Relaxed structures: SrPdBr6

A uniaxial stress strained SrPdBr6 along [1-100]. Positive strain is tensile. Indices refer to the conventional cell of the ordered crystal (R-3). The atoms and the rest of the lattice relaxed, so that the only stress is the imposed one.

SrPdBr6 (R-3), relaxed in LDA (SIESTA):
{"group": "R-3", "cell": {"a": 6.453, "c": 18.384}, "sites": [["Br", "18f", 0.0093, 0.6069, 0.9091], ["Pd", "3b", 0, 0, 0.5], ["Sr", "3a", 0, 0, 0]]}

SrPdBr6 (R-3), -1% uniaxial strain along [1-100], relaxed in HSE06 (VASP):
{"group": "P-1", "cell": {"a": 6.721, "b": 6.725, "c": 7.386, "alpha": 63.48, "beta": 63.06, "gamma": 60.77}, "sites": [["Br", "2i", 0.1029, 0.4735, 0.7252], ["Br", "2i", 0.3057, 0.8921, 0.2751], ["Br", "2i", 0.473, 0.7003, 0.7253], ["Pd", "1h", 0.5, 0.5, 0.5], ["Sr", "1a", 0, 0, 0]]}

SrPdBr6 (R-3), -1% uniaxial strain along [1-100], relaxed in PBEsol (GPAW):
{"group": "P-1", "cell": {"a": 6.532, "b": 6.536, "c": 7.31, "alpha": 90.17, "beta": 116.5, "gamma": 119.23}, "sites": [["Br", "2i", 0.187, 0.4869, 0.2739], ["Br", "2i", 0.2111, 0.2975, 0.7255], ["Br", "2i", 0.4213, 0.906, 0.7266], ["Pd", "1g", 0, 0.5, 0.5], ["Sr", "1a", 0, 0, 0]]}

SrPdBr6 (R-3), -1% uniaxial strain along [1-100], relaxed in r2SCAN (VASP):
{"group": "P-1", "cell": {"a": 6.664, "b": 6.664, "c": 7.399, "alpha": 63.24, "beta": 63.71, "gamma": 60.74}, "sites": [["Br", "2i", 0.1016, 0.6967, 0.7259], ["Br", "2i", 0.2975, 0.5227, 0.274], ["Br", "2i", 0.4783, 0.095, 0.7256], ["Pd", "1h", 0.5, 0.5, 0.5], ["Sr", "1a", 0, 0, 0]]}

SrPdBr6 (R-3), -1% uniaxial strain along [1-100], relaxed in LDA (SIESTA):
{"group": "P-1", "cell": {"a": 6.411, "b": 6.418, "c": 7.152, "alpha": 90.25, "beta": 116.44, "gamma": 119.18}, "sites": [["Br", "2i", 0.1951, 0.4955, 0.2729], ["Br", "2i", 0.2188, 0.2981, 0.7264], ["Br", "2i", 0.4211, 0.9131, 0.7283], ["Pd", "1g", 0, 0.5, 0.5], ["Sr", "1a", 0, 0, 0]]}

SrPdBr6 (R-3), +1% uniaxial strain along [1-100], relaxed in HSE06 (VASP):
{"group": "P-1", "cell": {"a": 6.744, "b": 6.81, "c": 7.366, "alpha": 90.4, "beta": 116.85, "gamma": 119.68}, "sites": [["Br", "2i", 0.172, 0.4719, 0.2742], ["Br", "2i", 0.1968, 0.3035, 0.7255], ["Br", "2i", 0.4204, 0.8919, 0.7255], ["Pd", "1g", 0, 0.5, 0.5], ["Sr", "1a", 0, 0, 0]]}

SrPdBr6 (R-3), +1% uniaxial strain along [1-100], relaxed in PBEsol (GPAW):
{"group": "P-1", "cell": {"a": 6.538, "b": 6.612, "c": 7.274, "alpha": 90.58, "beta": 116.16, "gamma": 119.59}, "sites": [["Br", "2i", 0.1886, 0.4861, 0.2737], ["Br", "2i", 0.2104, 0.3023, 0.7265], ["Br", "2i", 0.4215, 0.9069, 0.7274], ["Pd", "1g", 0, 0.5, 0.5], ["Sr", "1a", 0, 0, 0]]}

SrPdBr6 (R-3), +1% uniaxial strain along [1-100], relaxed in r2SCAN (VASP):
{"group": "P-1", "cell": {"a": 6.674, "b": 6.746, "c": 7.36, "alpha": 90.47, "beta": 116.51, "gamma": 119.6}, "sites": [["Br", "2i", 0.1793, 0.4767, 0.2733], ["Br", "2i", 0.202, 0.3012, 0.7265], ["Br", "2i", 0.4228, 0.8989, 0.7267], ["Pd", "1g", 0, 0.5, 0.5], ["Sr", "1a", 0, 0, 0]]}

SrPdBr6 (R-3), +1% uniaxial strain along [1-100], relaxed in LDA (SIESTA):
{"group": "P-1", "cell": {"a": 6.416, "b": 6.488, "c": 7.127, "alpha": 90.64, "beta": 116.2, "gamma": 119.55}, "sites": [["Br", "2i", 0.196, 0.4945, 0.2727], ["Br", "2i", 0.2189, 0.303, 0.7276], ["Br", "2i", 0.4213, 0.9152, 0.7283], ["Pd", "1g", 0, 0.5, 0.5], ["Sr", "1a", 0, 0, 0]]}

SrPdBr6 (R-3), +2% uniaxial strain along [1-100], relaxed in HSE06 (VASP):
{"group": "P-1", "cell": {"a": 6.714, "b": 6.848, "c": 7.328, "alpha": 90.78, "beta": 116.51, "gamma": 119.24}, "sites": [["Br", "2i", 0.1739, 0.4711, 0.2735], ["Br", "2i", 0.1962, 0.3041, 0.7259], ["Br", "2i", 0.4174, 0.8879, 0.7255], ["Pd", "1g", 0, 0.5, 0.5], ["Sr", "1a", 0, 0, 0]]}

SrPdBr6 (R-3), +2% uniaxial strain along [1-100], relaxed in PBEsol (GPAW):
{"group": "P-1", "cell": {"a": 6.5, "b": 6.638, "c": 7.222, "alpha": 91.1, "beta": 115.66, "gamma": 118.98}, "sites": [["Br", "2i", 0.1931, 0.4869, 0.2734], ["Br", "2i", 0.2084, 0.3015, 0.7263], ["Br", "2i", 0.4168, 0.9019, 0.7291], ["Pd", "1g", 0, 0.5, 0.5], ["Sr", "1a", 0, 0, 0]]}

SrPdBr6 (R-3), +2% uniaxial strain along [1-100], relaxed in r2SCAN (VASP):
{"group": "P-1", "cell": {"a": 6.644, "b": 6.784, "c": 7.315, "alpha": 90.9, "beta": 116.11, "gamma": 119.17}, "sites": [["Br", "2i", 0.182, 0.4766, 0.2726], ["Br", "2i", 0.2009, 0.3017, 0.7266], ["Br", "2i", 0.4197, 0.8949, 0.7273], ["Pd", "1g", 0, 0.5, 0.5], ["Sr", "1a", 0, 0, 0]]}

SrPdBr6 (R-3), +2% uniaxial strain along [1-100], relaxed in LDA (SIESTA):
{"group": "P-1", "cell": {"a": 6.379, "b": 6.512, "c": 7.075, "alpha": 91.2, "beta": 115.66, "gamma": 118.92}, "sites": [["Br", "2i", 0.2009, 0.4959, 0.2725], ["Br", "2i", 0.2167, 0.3022, 0.7274], ["Br", "2i", 0.4164, 0.9103, 0.73], ["Pd", "1g", 0, 0.5, 0.5], ["Sr", "1a", 0, 0, 0]]}

SrPdBr6 (R-3), +2% uniaxial strain along [1-100], other dimensions held, relaxed in HSE06 (VASP):
{"group": "P-1", "cell": {"a": 6.764, "b": 6.866, "c": 7.418, "alpha": 62.72, "beta": 62.87, "gamma": 60.49}, "sites": [["Br", "2i", 0.1058, 0.4684, 0.7248], ["Br", "2i", 0.3047, 0.8895, 0.2752], ["Br", "2i", 0.4693, 0.695, 0.7264], ["Pd", "1h", 0.5, 0.5, 0.5], ["Sr", "1a", 0, 0, 0]]}

SrPdBr6 (R-3), +2% uniaxial strain along [1-100], other dimensions held, relaxed in PBEsol (GPAW):
{"group": "P-1", "cell": {"a": 6.574, "b": 6.673, "c": 7.329, "alpha": 63.21, "beta": 63.36, "gamma": 60.49}, "sites": [["Br", "2i", 0.0896, 0.4827, 0.7257], ["Br", "2i", 0.3056, 0.905, 0.2734], ["Br", "2i", 0.4824, 0.6955, 0.7281], ["Pd", "1h", 0.5, 0.5, 0.5], ["Sr", "1a", 0, 0, 0]]}

SrPdBr6 (R-3), +2% uniaxial strain along [1-100], other dimensions held, relaxed in r2SCAN (VASP):
{"group": "P-1", "cell": {"a": 6.706, "b": 6.807, "c": 7.413, "alpha": 62.96, "beta": 63.11, "gamma": 60.49}, "sites": [["Br", "2i", 0.098, 0.4733, 0.726], ["Br", "2i", 0.3034, 0.897, 0.2739], ["Br", "2i", 0.4736, 0.697, 0.7276], ["Pd", "1h", 0.5, 0.5, 0.5], ["Sr", "1a", 0, 0, 0]]}

SrPdBr6 (R-3), +2% uniaxial strain along [1-100], other dimensions held, relaxed in LDA (SIESTA):
{"group": "P-1", "cell": {"a": 6.452, "b": 6.549, "c": 7.182, "alpha": 63.16, "beta": 63.31, "gamma": 60.49}, "sites": [["Br", "2i", 0.0806, 0.4924, 0.7266], ["Br", "2i", 0.3073, 0.9139, 0.2725], ["Br", "2i", 0.491, 0.6942, 0.7293], ["Pd", "1h", 0.5, 0.5, 0.5], ["Sr", "1a", 0, 0, 0]]}
